Relaxed surfaces of Ti3N6Si2 (P-3m1)

Miller indices refer to the conventional cell with roughly a = 3.0 Å, c = 14.7 Å. A slab's termination, or an adsorbate's site, needn't be the most stable one. Unless it was free, the lattice is the bulk crystal's, which may come from another functional.

A (0001) slab (6 N, 2 Si and 3 Ti atoms), relaxed in r2SCAN:
11
Lattice="2.9516 0 0 -1.4758 2.5561 0 0 0 26.3204" pbc="T T F"
N 1.476 0.852 7.35
Si 0 0 7.831
N 0 0 9.571
Ti 0 1.704 10.682
N 1.476 0.852 11.922
Ti 0 0 13.16
N 0 1.704 14.398
Ti 1.476 0.852 15.638
N 0 0 16.749
Si 0 0 18.489
N 0 1.704 18.97
